Relaxed crystal structures

ScPtSn (P-62c), relaxed in PBEsol:
{"group": "P-62c", "cell": {"a": 7.385, "c": 7.255}, "sites": [["Sc", "6h", 0.0192, 0.4045, 0.25], ["Pt", "2b", 0, 0, 0.25], ["Pt", "4f", "1/3", "2/3", 0.539], ["Sn", "6g", 0.7256, 0, 0]]}

ScAgSn (Ima2), relaxed in r2SCAN:
{"group": "Ima2", "cell": {"a": 8.707, "b": 12.327, "c": 7.14}, "sites": [["Sc", "4b", 0.25, 0.0012, 0], ["Sc", "4b", 0.25, 0.2288, 0.333], ["Sc", "4b", 0.25, 0.7076, 0.857], ["Ag", "4a", 0, 0, 0.3197], ["Ag", "8c", 0.0225, 0.6222, 0.1888], ["Sn", "4b", 0.25, 0.0207, 0.5658], ["Sn", "8c", 0.0032, 0.6669, 0.5646]]}

Sc5In3 (P63/mcm), relaxed in r2SCAN:
{"group": "P6_3/mcm", "cell": {"a": 8.522, "c": 6.07}, "sites": [["Sc", "4d", "1/3", "2/3", 0], ["Sc", "6g", 0.2354, 0, 0.25], ["In", "6g", 0.6001, 0, 0.25]]}
